Relaxed structures from a DFT study of an adatom of Pd on free-standing monolayer 2H-WSe2

They can include metastable forms and reference structures, such as a clean host or a free molecule. Learned potentials proposed many of the starting structures, and made any amorphous part.

A slab (PdSe72W36), relaxed in HSE06:
109
Lattice="19.7233 0 0 -9.8616 17.0809 0 0 0 19" pbc="T T F"
Se 3.282 1.892 7.145
Se 6.57 1.896 7.121
Se 9.862 1.896 7.112
Se 13.154 1.896 7.121
Se 16.442 1.892 7.145
Se -1.642 4.734 7.132
Se 1.643 4.734 7.132
Se 4.93 4.737 7.121
Se 8.218 4.741 7.112
Se 11.506 4.741 7.112
Se 14.794 4.737 7.121
Se -3.287 7.587 7.112
Se 0 7.583 7.116
Se 3.288 7.587 7.112
Se 6.576 7.588 7.112
Se 9.862 7.589 7.112
Se 13.148 7.588 7.112
Se -4.932 10.437 7.112
Se -1.644 10.436 7.109
Se 1.644 10.436 7.109
Se 4.933 10.437 7.112
Se 8.222 10.439 7.121
Se 11.502 10.439 7.121
Se -6.58 13.288 7.132
Se -3.292 13.285 7.116
Se 0 13.283 7.109
Se 3.292 13.285 7.116
Se 6.581 13.288 7.132
Se 9.862 13.289 7.145
Se -4.938 16.132 7.132
Se -1.645 16.13 7.112
Se 1.645 16.13 7.112
Se 4.939 16.132 7.132
Se 0 1.861 7.214
Se -8.247 16.146 7.215
Se 8.248 16.146 7.215
W 3.31 0.004 8.818
W 16.413 0.004 8.818
W 4.934 2.846 8.793
W 8.22 2.845 8.776
W 11.504 2.845 8.776
W 14.789 2.846 8.793
W 1.661 2.861 8.818
W 18.063 2.861 8.818
W -3.29 5.697 8.781
W 0 5.695 8.789
W 3.291 5.697 8.781
W 6.576 5.692 8.776
W 9.862 5.691 8.773
W 13.147 5.692 8.776
W -4.931 8.538 8.772
W -1.644 8.54 8.773
W 1.645 8.54 8.773
W 4.931 8.538 8.772
W 8.218 8.536 8.775
W 11.505 8.536 8.775
W -6.57 11.379 8.781
W -3.286 11.383 8.773
W 0 11.385 8.77
W 3.286 11.383 8.773
W 6.571 11.379 8.781
W 9.862 11.381 8.792
W -4.927 14.229 8.79
W -1.641 14.231 8.773
W 1.642 14.231 8.773
W 4.927 14.229 8.79
W 8.212 14.209 8.818
W 11.512 14.209 8.818
W -3.28 17.078 8.782
W 0 17.078 8.773
W 3.281 17.078 8.782
W -9.861 17.078 8.919
Se 6.586 1.896 10.444
Se 9.862 1.895 10.436
Se 13.138 1.896 10.444
Se 8.221 4.743 10.436
Se 11.503 4.743 10.436
Se 4.938 4.751 10.444
Se 14.786 4.751 10.444
Se -3.289 7.598 10.437
Se 0 7.601 10.439
Se 3.289 7.598 10.437
Se 6.574 7.589 10.436
Se 9.862 7.586 10.436
Se 13.15 7.589 10.436
Se -4.924 10.43 10.437
Se -1.641 10.437 10.433
Se 1.642 10.437 10.433
Se 4.925 10.43 10.437
Se 8.214 10.425 10.444
Se 11.51 10.425 10.444
Se -3.277 13.277 10.439
Se 0 13.28 10.434
Se 3.277 13.277 10.439
Se -1.635 16.126 10.438
Se 1.636 16.127 10.438
Se 3.305 1.905 10.473
Se 16.419 1.905 10.473
Se 0 2.027 10.523
Se -1.655 4.774 10.458
Se 1.655 4.774 10.459
Se -6.553 13.257 10.459
Se 6.553 13.257 10.459
Se 9.862 13.262 10.473
Se -8.104 16.063 10.523
Se -4.898 16.123 10.459
Se 4.898 16.123 10.459
Se 8.104 16.063 10.523
Pd -9.861 17.078 11.891

A slab (PdSe72W36, charge -1, net moment 1 μB), relaxed in HSE06:
109
Lattice="19.7233 0 0 -9.8616 17.0809 0 0 0 19" pbc="T T F"
Se 3.282 1.895 7.143
Se 6.57 1.899 7.12
Se 9.862 1.9 7.111
Se 13.154 1.899 7.12
Se 16.442 1.895 7.143
Se -1.643 4.737 7.13
Se 1.643 4.737 7.13
Se 4.929 4.741 7.12
Se 8.218 4.744 7.111
Se 11.506 4.744 7.111
Se 14.794 4.741 7.12
Se -3.287 7.59 7.11
Se 0 7.587 7.116
Se 3.287 7.59 7.11
Se 6.576 7.59 7.111
Se 9.862 7.593 7.111
Se 13.147 7.591 7.111
Se -4.932 10.44 7.11
Se -1.644 10.438 7.107
Se 1.645 10.438 7.107
Se 4.932 10.44 7.11
Se 8.221 10.442 7.12
Se 11.503 10.442 7.12
Se -6.58 13.289 7.13
Se -3.291 13.288 7.116
Se 0 13.286 7.107
Se 3.291 13.288 7.116
Se 6.581 13.289 7.129
Se 9.862 13.292 7.144
Se -4.937 16.135 7.13
Se -1.645 16.133 7.11
Se 1.646 16.133 7.11
Se 4.938 16.135 7.13
Se 0 1.867 7.21
Se -8.244 16.148 7.21
Se 8.245 16.148 7.21
W 3.311 0.005 8.813
W 6.582 -0.001 8.777
W 9.862 -0.001 8.768
W 13.142 -0.001 8.777
W 16.413 0.005 8.813
W 4.935 2.849 8.788
W 8.219 2.849 8.771
W 11.505 2.849 8.771
W 14.789 2.849 8.788
W 1.66 2.865 8.813
W 18.064 2.865 8.813
W -3.29 5.701 8.777
W 0 5.697 8.785
W 3.29 5.701 8.777
W 6.577 5.694 8.771
W 9.862 5.694 8.769
W 13.147 5.694 8.771
W -4.93 8.541 8.768
W -1.645 8.543 8.769
W 1.646 8.543 8.769
W 4.93 8.541 8.768
W 8.219 8.539 8.771
W 11.504 8.539 8.771
W -6.57 11.382 8.777
W -3.286 11.385 8.769
W 0 11.387 8.766
W 3.286 11.385 8.769
W 6.57 11.382 8.777
W 9.862 11.383 8.788
W -4.928 14.233 8.785
W -1.64 14.235 8.769
W 1.641 14.235 8.769
W 4.929 14.233 8.785
W 8.211 14.211 8.812
W 11.513 14.211 8.812
W 0 0 8.908
Se 6.586 1.898 10.437
Se 9.862 1.898 10.428
Se 13.138 1.898 10.436
Se 8.22 4.746 10.429
Se 11.504 4.746 10.429
Se 4.937 4.754 10.437
Se 14.787 4.755 10.437
Se -3.288 7.6 10.43
Se 0 7.604 10.431
Se 3.289 7.6 10.43
Se 6.575 7.592 10.428
Se 9.862 7.589 10.429
Se 13.149 7.592 10.428
Se -4.924 10.433 10.43
Se -1.642 10.439 10.426
Se 1.642 10.44 10.426
Se 4.925 10.433 10.43
Se 8.213 10.428 10.436
Se 11.511 10.428 10.437
Se -3.276 13.279 10.431
Se 0 13.283 10.426
Se 3.277 13.279 10.431
Se -1.635 16.129 10.43
Se 1.636 16.129 10.43
Se 3.304 1.907 10.465
Se 16.421 1.907 10.465
Se 0 2.026 10.512
Se -1.655 4.776 10.451
Se 1.656 4.776 10.451
Se -6.553 13.259 10.451
Se 6.554 13.259 10.451
Se 9.862 13.267 10.465
Se -8.107 16.068 10.512
Se -4.898 16.127 10.451
Se 4.898 16.127 10.451
Se 8.107 16.068 10.512
Pd 0 0 11.893

A slab (PdSe72W36, charge -2), relaxed in HSE06:
109
Lattice="19.7233 0 0 -9.8616 17.0809 0 0 0 19" pbc="T T F"
Se 0 1.885 7.049
Se 3.292 1.895 7.038
Se 6.576 1.898 7.034
Se 9.86 1.897 7.034
Se 13.144 1.895 7.038
Se 16.436 1.885 7.049
Se -1.644 4.735 7.037
Se 1.639 4.739 7.032
Se 4.935 4.747 7.037
Se 8.218 4.745 7.029
Se 11.501 4.747 7.037
Se 14.798 4.738 7.031
Se -3.287 7.595 7.033
Se 0 7.595 7.033
Se 3.288 7.593 7.035
Se 6.577 7.599 7.035
Se 9.858 7.599 7.035
Se 13.148 7.593 7.035
Se -4.934 10.446 7.041
Se -1.644 10.44 7.03
Se 1.647 10.446 7.041
Se 4.94 10.448 7.048
Se 11.496 10.448 7.048
Se -6.588 13.298 7.05
Se -3.291 13.29 7.038
Se 0.004 13.29 7.038
Se 3.301 13.298 7.049
Se -4.93 16.129 7.028
Se -1.644 16.133 7.039
Se 1.642 16.128 7.028
Se 8.218 16.072 6.992
Se 8.218 10.45 7.055
Se 6.594 13.311 7.087
Se 9.841 13.311 7.087
Se -8.253 16.156 7.09
Se 4.966 16.156 7.091
W 3.329 0.011 8.703
W 13.107 0.011 8.703
W -1.643 2.843 8.702
W 4.934 2.845 8.695
W 8.218 2.85 8.693
W 11.502 2.845 8.695
W 1.662 2.85 8.699
W 14.774 2.85 8.699
W 0.004 5.696 8.694
W 3.277 5.693 8.693
W 6.586 5.7 8.694
W 9.85 5.7 8.694
W 13.159 5.693 8.693
W 16.432 5.695 8.694
W -4.932 8.541 8.694
W -1.644 8.545 8.693
W 1.644 8.541 8.694
W 4.932 8.537 8.698
W 8.218 8.534 8.701
W 11.504 8.536 8.698
W -6.579 11.395 8.705
W -3.278 11.39 8.696
W -0.009 11.39 8.696
W 3.292 11.395 8.705
W 6.573 11.395 8.72
W 9.863 11.395 8.719
W -4.931 14.242 8.702
W -1.644 14.231 8.696
W 1.643 14.241 8.702
W 4.931 14.228 8.727
W 11.505 14.228 8.727
W -3.294 17.077 8.696
W 0.007 17.077 8.696
W 6.701 17.063 8.726
W 9.735 17.063 8.726
W 8.218 14.275 8.775
Se 4.935 4.747 10.35
Se 11.501 4.747 10.35
Se -8.238 16.163 10.35
Se 4.95 16.163 10.35
Se 0.005 1.915 10.372
Se 3.298 1.902 10.36
Se 6.577 1.9 10.355
Se 9.858 1.9 10.355
Se 13.138 1.902 10.36
Se 16.431 1.915 10.371
Se -1.644 4.744 10.355
Se 1.639 4.745 10.358
Se 8.218 4.744 10.357
Se 14.797 4.745 10.358
Se -3.286 7.594 10.353
Se -0.001 7.594 10.353
Se 3.284 7.589 10.354
Se 6.575 7.591 10.36
Se 9.861 7.591 10.36
Se 13.152 7.588 10.354
Se -4.926 10.44 10.355
Se -1.644 10.437 10.359
Se 1.639 10.44 10.355
Se 4.925 10.429 10.366
Se 8.218 10.433 10.375
Se 11.511 10.429 10.366
Se -6.562 13.288 10.373
Se -3.285 13.287 10.357
Se -0.002 13.287 10.357
Se 3.274 13.289 10.373
Se 6.52 13.262 10.43
Se 9.915 13.262 10.43
Se -4.921 16.131 10.374
Se -1.644 16.133 10.353
Se 1.634 16.131 10.374
Se 8.218 16.167 10.526
Pd 8.219 14.192 12.008

A slab (PdSe72W36, charge -1, net moment 1 μB), relaxed in HSE06:
109
Lattice="19.7233 0 0 -9.8616 17.0809 0 0 0 19" pbc="T T F"
Se 0 1.891 7.131
Se 3.286 1.894 7.121
Se 6.574 1.898 7.112
Se 9.863 1.898 7.112
Se 13.151 1.895 7.121
Se 16.437 1.891 7.131
Se -1.643 4.741 7.116
Se 1.643 4.744 7.111
Se 4.933 4.744 7.112
Se 8.218 4.747 7.112
Se 11.504 4.745 7.112
Se 14.793 4.744 7.111
Se -3.288 7.592 7.108
Se 0.001 7.592 7.108
Se 3.289 7.593 7.111
Se 6.577 7.596 7.121
Se 9.859 7.596 7.121
Se 13.147 7.594 7.111
Se -4.935 10.442 7.116
Se -1.643 10.44 7.108
Se 1.648 10.442 7.116
Se 4.937 10.443 7.131
Se 8.218 10.446 7.145
Se 11.499 10.443 7.131
Se -6.581 13.29 7.131
Se -3.289 13.287 7.111
Se 0.002 13.287 7.111
Se 3.294 13.289 7.131
Se -8.224 16.129 7.145
Se -4.935 16.133 7.121
Se -1.643 16.135 7.112
Se 1.648 16.133 7.121
Se 4.937 16.129 7.145
Se 6.601 13.302 7.213
Se 9.835 13.301 7.213
Se 8.218 16.101 7.213
W 0.017 0.019 8.815
W 3.291 0.003 8.789
W 6.576 0.002 8.772
W 9.861 0.002 8.772
W 13.145 0.003 8.789
W 16.419 0.019 8.815
W 4.933 2.848 8.772
W 8.218 2.848 8.77
W 11.504 2.848 8.772
W -1.643 2.851 8.786
W 1.646 2.855 8.778
W 14.79 2.855 8.778
W -3.289 5.697 8.769
W 0.002 5.697 8.769
W 3.287 5.695 8.769
W 6.575 5.693 8.772
W 9.861 5.693 8.772
W 13.15 5.695 8.769
W -4.93 8.539 8.769
W -1.643 8.541 8.766
W 1.643 8.539 8.769
W 4.926 8.535 8.778
W 8.218 8.537 8.789
W 11.51 8.535 8.778
W -6.572 11.386 8.786
W -3.284 11.388 8.769
W -0.003 11.388 8.769
W 3.285 11.386 8.786
W 6.568 11.364 8.814
W 9.869 11.364 8.814
W -8.194 14.24 8.815
W -4.923 14.234 8.778
W -1.643 14.234 8.769
W 1.636 14.234 8.778
W 4.907 14.24 8.815
W 8.218 14.235 8.911
Se 3.293 1.909 10.438
Se 6.576 1.9 10.43
Se 9.86 1.9 10.43
Se 13.143 1.909 10.438
Se 4.931 4.746 10.429
Se 8.218 4.743 10.43
Se 11.505 4.746 10.429
Se -1.643 4.758 10.432
Se 1.645 4.754 10.431
Se 14.791 4.754 10.431
Se -3.285 7.593 10.427
Se -0.002 7.593 10.427
Se 3.281 7.587 10.431
Se 6.569 7.582 10.438
Se 9.867 7.582 10.438
Se 13.156 7.587 10.431
Se -4.92 10.433 10.432
Se -1.643 10.437 10.427
Se 1.633 10.433 10.432
Se -3.279 13.283 10.431
Se -0.008 13.283 10.431
Se -4.919 16.133 10.438
Se -1.643 16.133 10.429
Se 1.632 16.133 10.438
Se 0.012 1.93 10.453
Se 16.424 1.93 10.453
Se 4.91 10.413 10.452
Se 8.218 10.42 10.467
Se 11.527 10.413 10.453
Se 6.463 13.221 10.514
Se 9.973 13.221 10.514
Se -6.541 13.28 10.453
Se 3.254 13.28 10.453
Se -8.202 16.142 10.467
Se 4.915 16.142 10.467
Se 8.218 16.262 10.514
Pd 8.218 14.235 11.892

A slab (PdSe72W36, charge +1, net moment 1 μB), relaxed in r2SCAN+rVV10:
109
Lattice="19.7951 0 0 -9.8975 17.143 0 0 0 19" pbc="T T F"
Se 6.598 1.907 7.141
Se 9.899 1.907 7.131
Se 13.205 1.908 7.142
Se 4.95 4.76 7.141
Se 8.253 4.765 7.13
Se 11.551 4.761 7.131
Se 14.848 4.759 7.142
Se -3.297 7.616 7.133
Se 0 7.615 7.135
Se 3.302 7.62 7.13
Se 6.602 7.619 7.131
Se 9.899 7.621 7.131
Se 13.199 7.62 7.132
Se -4.951 10.479 7.133
Se -1.648 10.477 7.13
Se 1.652 10.474 7.129
Se 4.95 10.479 7.13
Se 8.255 10.482 7.142
Se 11.546 10.478 7.141
Se -3.302 13.335 7.135
Se -0.001 13.335 7.129
Se 3.307 13.338 7.136
Se -1.648 16.193 7.131
Se 1.653 16.19 7.13
Se 0 1.874 7.236
Se 3.302 1.906 7.159
Se 16.502 1.902 7.166
Se -1.645 4.754 7.155
Se 1.65 4.751 7.156
Se -6.603 13.341 7.156
Se 6.606 13.338 7.152
Se 9.898 13.339 7.165
Se -8.273 16.205 7.236
Se -4.958 16.196 7.157
Se 4.956 16.194 7.151
Se 8.281 16.21 7.236
W 3.319 0.022 8.843
W 6.611 0 8.806
W 9.902 0.001 8.796
W 13.189 0.001 8.806
W 16.472 0.006 8.843
W 1.678 2.864 8.843
W 4.956 2.86 8.817
W 8.252 2.862 8.799
W 11.547 2.858 8.8
W 14.847 2.862 8.819
W 18.126 2.872 8.847
W -3.302 5.719 8.808
W 0.002 5.723 8.816
W 3.306 5.725 8.806
W 6.605 5.715 8.799
W 9.903 5.716 8.797
W 13.195 5.718 8.801
W -4.945 8.573 8.797
W -1.65 8.574 8.798
W 1.652 8.571 8.797
W 4.952 8.574 8.796
W 8.249 8.571 8.8
W 11.548 8.567 8.801
W -6.595 11.423 8.808
W -3.297 11.427 8.798
W 0.004 11.43 8.794
W 3.298 11.429 8.797
W 6.594 11.421 8.806
W 9.903 11.426 8.818
W -4.938 14.282 8.816
W -1.649 14.288 8.797
W 1.649 14.285 8.797
W 4.948 14.285 8.814
W 8.243 14.262 8.842
W 11.548 14.261 8.847
W 0.009 0.003 8.937
Se 3.325 1.92 10.51
Se 6.615 1.907 10.472
Se 9.899 1.905 10.464
Se 13.188 1.907 10.473
Se 16.477 1.913 10.506
Se -1.66 4.797 10.489
Se 1.667 4.792 10.485
Se 4.959 4.774 10.472
Se 8.255 4.766 10.465
Se 11.547 4.762 10.466
Se 14.838 4.773 10.475
Se -3.3 7.627 10.468
Se 0.001 7.634 10.471
Se 3.305 7.631 10.467
Se 6.6 7.619 10.464
Se 9.898 7.617 10.466
Se 13.2 7.621 10.465
Se -4.942 10.471 10.468
Se -1.644 10.479 10.462
Se 1.65 10.476 10.462
Se 4.942 10.471 10.467
Se 8.245 10.467 10.473
Se 11.553 10.463 10.475
Se -6.573 13.307 10.488
Se -3.285 13.326 10.471
Se 0 13.333 10.462
Se 3.291 13.329 10.467
Se 6.578 13.305 10.488
Se 9.895 13.312 10.507
Se -4.914 16.19 10.485
Se -1.637 16.19 10.467
Se 1.643 16.187 10.467
Se 4.914 16.186 10.488
Se 0.004 2.051 10.56
Se -8.118 16.12 10.56
Se 8.132 16.123 10.552
Pd 0.018 0.007 11.871

A slab (PdSe72W36, charge +1, net moment 1 μB), relaxed in rev-vdW-DF2:
109
Lattice="19.8263 0 0 -9.9132 17.1701 0 0 0 19" pbc="T T F"
Se 3.307 1.909 7.135
Se 6.608 1.91 7.117
Se 9.915 1.911 7.107
Se 13.225 1.911 7.117
Se 16.527 1.906 7.14
Se -1.648 4.762 7.13
Se 1.653 4.76 7.131
Se 4.958 4.767 7.117
Se 8.265 4.772 7.106
Se 11.568 4.769 7.107
Se 14.871 4.767 7.117
Se -3.302 7.629 7.108
Se 0 7.627 7.112
Se 3.307 7.632 7.107
Se 6.612 7.631 7.106
Se 9.914 7.633 7.107
Se 13.22 7.632 7.107
Se -4.957 10.495 7.108
Se -1.65 10.494 7.106
Se 1.654 10.492 7.105
Se 4.958 10.495 7.106
Se 8.268 10.498 7.117
Se 11.564 10.495 7.117
Se -6.613 13.361 7.13
Se -3.307 13.357 7.112
Se 0 13.357 7.105
Se 3.312 13.359 7.112
Se 6.616 13.359 7.127
Se 9.914 13.36 7.14
Se -4.964 16.221 7.131
Se -1.65 16.218 7.107
Se 1.656 16.216 7.106
Se 4.964 16.22 7.127
Se 0.001 1.876 7.214
Se -8.288 16.232 7.214
Se 8.294 16.235 7.214
W 3.326 0.019 8.835
W 6.621 0.001 8.798
W 9.917 0.001 8.788
W 13.21 0.001 8.798
W 16.498 0.008 8.834
W 1.68 2.871 8.835
W 4.963 2.865 8.809
W 8.265 2.866 8.791
W 11.565 2.863 8.792
W 14.87 2.867 8.81
W 18.153 2.877 8.838
W -3.308 5.73 8.799
W 0.002 5.732 8.808
W 3.311 5.734 8.798
W 6.615 5.724 8.791
W 9.918 5.726 8.789
W 13.215 5.727 8.792
W -4.953 8.587 8.789
W -1.652 8.588 8.791
W 1.655 8.585 8.79
W 4.96 8.587 8.788
W 8.262 8.584 8.792
W 11.567 8.581 8.792
W -6.605 11.441 8.799
W -3.302 11.445 8.791
W 0.003 11.448 8.787
W 3.304 11.446 8.789
W 6.605 11.439 8.798
W 9.918 11.444 8.81
W -4.948 14.306 8.808
W -1.651 14.31 8.79
W 1.652 14.308 8.79
W 4.956 14.308 8.806
W 8.257 14.283 8.834
W 11.569 14.282 8.837
W 0.007 0.004 8.935
Se 3.329 1.922 10.517
Se 6.625 1.91 10.481
Se 9.915 1.909 10.473
Se 13.208 1.911 10.481
Se 16.503 1.917 10.514
Se -1.663 4.805 10.497
Se 1.669 4.801 10.494
Se 4.967 4.782 10.481
Se 8.268 4.773 10.474
Se 11.565 4.771 10.474
Se 14.862 4.781 10.483
Se -3.305 7.64 10.476
Se 0.001 7.646 10.479
Se 3.31 7.642 10.475
Se 6.61 7.632 10.472
Se 9.914 7.63 10.474
Se 13.221 7.633 10.473
Se -4.949 10.487 10.476
Se -1.647 10.496 10.472
Se 1.652 10.493 10.471
Se 4.95 10.488 10.475
Se 8.259 10.483 10.481
Se 11.572 10.48 10.483
Se -6.584 13.327 10.497
Se -3.291 13.348 10.479
Se 3.296 13.35 10.477
Se 6.588 13.326 10.496
Se 9.912 13.333 10.514
Se 0.001 13.354 10.471
Se -4.92 16.215 10.494
Se -1.639 16.216 10.476
Se 1.645 16.213 10.475
Se 4.922 16.212 10.497
Se 0.003 2.059 10.567
Se -8.129 16.143 10.567
Se 8.139 16.146 10.562
Pd 0.008 0.005 11.895

A slab (PdSe72W36), relaxed in rev-vdW-DF2:
109
Lattice="19.8263 0 0 -9.9132 17.1701 0 0 0 19" pbc="T T F"
Se 3.299 1.905 7.149
Se 6.604 1.909 7.125
Se 9.913 1.91 7.115
Se 13.223 1.91 7.125
Se 16.527 1.905 7.149
Se -1.651 4.762 7.136
Se 1.651 4.762 7.136
Se 4.956 4.764 7.125
Se 8.261 4.769 7.115
Se 11.566 4.769 7.115
Se 14.871 4.764 7.125
Se -3.304 7.63 7.114
Se 0 7.626 7.12
Se 3.305 7.63 7.114
Se 6.611 7.631 7.115
Se 9.914 7.632 7.115
Se 13.217 7.631 7.115
Se -4.958 10.494 7.115
Se -1.652 10.493 7.112
Se 1.653 10.493 7.111
Se 4.959 10.494 7.114
Se 8.266 10.497 7.125
Se 11.562 10.497 7.125
Se -6.615 13.36 7.136
Se -3.309 13.357 7.12
Se 0 13.355 7.111
Se 3.31 13.358 7.12
Se 6.615 13.36 7.136
Se 9.914 13.361 7.149
Se -4.964 16.219 7.136
Se -1.653 16.217 7.114
Se 1.654 16.217 7.114
Se 4.964 16.219 7.136
Se 0 1.874 7.226
Se -8.291 16.234 7.226
Se 8.291 16.234 7.226
W 3.331 0.008 8.843
W 6.617 0 8.804
W 9.913 0 8.795
W 13.209 0 8.804
W 16.495 0.008 8.843
W 1.673 2.881 8.843
W 4.96 2.864 8.817
W 8.263 2.863 8.798
W 11.564 2.863 8.798
W 14.867 2.864 8.817
W 18.154 2.881 8.843
W -3.308 5.731 8.804
W 0 5.728 8.813
W 3.308 5.731 8.804
W 6.611 5.725 8.798
W 9.914 5.723 8.796
W 13.216 5.725 8.798
W -4.956 8.585 8.795
W -1.653 8.587 8.795
W 1.654 8.588 8.795
W 4.957 8.585 8.794
W 8.261 8.583 8.798
W 11.566 8.583 8.799
W -6.604 11.44 8.804
W -3.303 11.445 8.795
W 0 11.447 8.792
W 3.303 11.445 8.795
W 6.605 11.44 8.804
W 9.914 11.443 8.817
W -4.952 14.306 8.814
W -1.65 14.308 8.795
W 1.65 14.308 8.795
W 4.953 14.306 8.813
W 8.255 14.282 8.843
W 11.572 14.282 8.843
W 0 0 8.949
Se 3.322 1.918 10.519
Se 6.621 1.909 10.487
Se 9.913 1.907 10.478
Se 13.206 1.909 10.487
Se 16.504 1.918 10.519
Se -1.665 4.805 10.503
Se 1.666 4.805 10.503
Se 4.964 4.78 10.487
Se 8.264 4.771 10.479
Se 11.563 4.771 10.479
Se 14.863 4.779 10.487
Se -3.306 7.641 10.48
Se 0 7.644 10.482
Se 3.307 7.641 10.48
Se 6.609 7.632 10.478
Se 9.914 7.628 10.479
Se 13.219 7.632 10.478
Se -4.949 10.486 10.48
Se -1.649 10.494 10.476
Se 1.65 10.494 10.476
Se 4.95 10.486 10.48
Se 8.256 10.482 10.487
Se 11.571 10.482 10.487
Se -6.584 13.325 10.503
Se -3.293 13.348 10.482
Se 3.293 13.348 10.482
Se 6.585 13.325 10.503
Se 9.913 13.334 10.519
Se 0 13.352 10.476
Se -4.919 16.21 10.503
Se -1.642 16.214 10.48
Se 1.643 16.214 10.48
Se 4.919 16.21 10.503
Se 0 2.058 10.573
Se -8.131 16.141 10.574
Se 8.131 16.141 10.573
Pd 0.001 0.003 11.889

A slab (PdSe72W36, charge -1, net moment 1 μB), relaxed in rev-vdW-DF2:
109
Lattice="19.8263 0 0 -9.9132 17.1701 0 0 0 19" pbc="T T F"
Se -0.011 1.902 6.926
Se 3.305 1.909 6.919
Se 6.61 1.905 6.92
Se 9.912 1.905 6.921
Se 13.216 1.909 6.919
Se 16.532 1.902 6.928
Se -1.652 4.759 6.932
Se 1.654 4.77 6.918
Se 4.957 4.77 6.921
Se 8.261 4.77 6.919
Se 11.566 4.769 6.922
Se 14.868 4.77 6.919
Se -3.302 7.626 6.928
Se -0.003 7.627 6.928
Se 3.303 7.634 6.921
Se 6.609 7.631 6.919
Se 9.912 7.631 6.919
Se 13.219 7.634 6.921
Se -4.955 10.494 6.926
Se -1.652 10.495 6.926
Se 1.651 10.494 6.927
Se 4.953 10.493 6.922
Se 8.261 10.493 6.921
Se 11.568 10.493 6.921
Se -6.612 13.36 6.928
Se -3.303 13.354 6.925
Se -0.002 13.354 6.926
Se 3.307 13.36 6.929
Se 6.609 13.353 6.918
Se 9.912 13.354 6.919
Se -8.27 16.222 6.931
Se -4.962 16.216 6.928
Se -1.652 16.215 6.926
Se 1.658 16.216 6.929
Se 4.966 16.222 6.932
Se 8.261 16.229 6.927
W 3.299 0.006 8.606
W 6.608 0 8.605
W 9.914 0 8.606
W 13.223 0.007 8.608
W 16.532 0.006 8.624
W 19.817 0.007 8.623
W 1.649 2.861 8.59
W 4.961 2.861 8.6
W 8.26 2.863 8.602
W 11.562 2.861 8.601
W 14.87 2.861 8.591
W 18.175 2.85 8.624
W 0.003 5.716 8.607
W 3.306 5.727 8.6
W 6.61 5.724 8.601
W 9.912 5.724 8.601
W 13.217 5.728 8.601
W 16.519 5.715 8.608
W -4.956 8.585 8.605
W -1.653 8.589 8.608
W 1.651 8.585 8.606
W 4.958 8.584 8.603
W 8.261 8.584 8.601
W 11.564 8.585 8.602
W -6.609 11.448 8.605
W -3.303 11.448 8.608
W -0.001 11.448 8.608
W 3.304 11.448 8.606
W 6.606 11.444 8.601
W 9.916 11.444 8.6
W -4.954 14.307 8.607
W -1.652 14.307 8.608
W 1.649 14.307 8.608
W 4.965 14.31 8.607
W 8.26 14.31 8.59
W 11.557 14.311 8.607
Se -0.017 1.898 10.339
Se 3.3 1.915 10.283
Se 6.608 1.909 10.285
Se 9.913 1.909 10.285
Se 13.221 1.915 10.285
Se 16.538 1.899 10.339
Se -1.652 4.767 10.296
Se 1.657 4.763 10.284
Se 4.957 4.77 10.279
Se 8.261 4.772 10.284
Se 11.565 4.77 10.28
Se 14.866 4.763 10.284
Se -3.305 7.626 10.286
Se 0 7.626 10.286
Se 3.305 7.63 10.285
Se 6.611 7.63 10.284
Se 9.911 7.63 10.284
Se 13.217 7.631 10.285
Se -4.958 10.493 10.286
Se -1.652 10.495 10.292
Se 1.653 10.492 10.287
Se 4.958 10.493 10.286
Se 8.261 10.493 10.279
Se 11.565 10.493 10.285
Se -6.613 13.357 10.285
Se -3.303 13.354 10.292
Se -0.002 13.354 10.292
Se 3.309 13.357 10.286
Se 6.617 13.354 10.284
Se 9.905 13.355 10.283
Se -8.262 16.218 10.296
Se -4.961 16.219 10.285
Se -1.652 16.218 10.286
Se 1.657 16.219 10.286
Se 4.959 16.217 10.296
Se 8.262 16.236 10.338
Pd 18.17 0.959 12.082
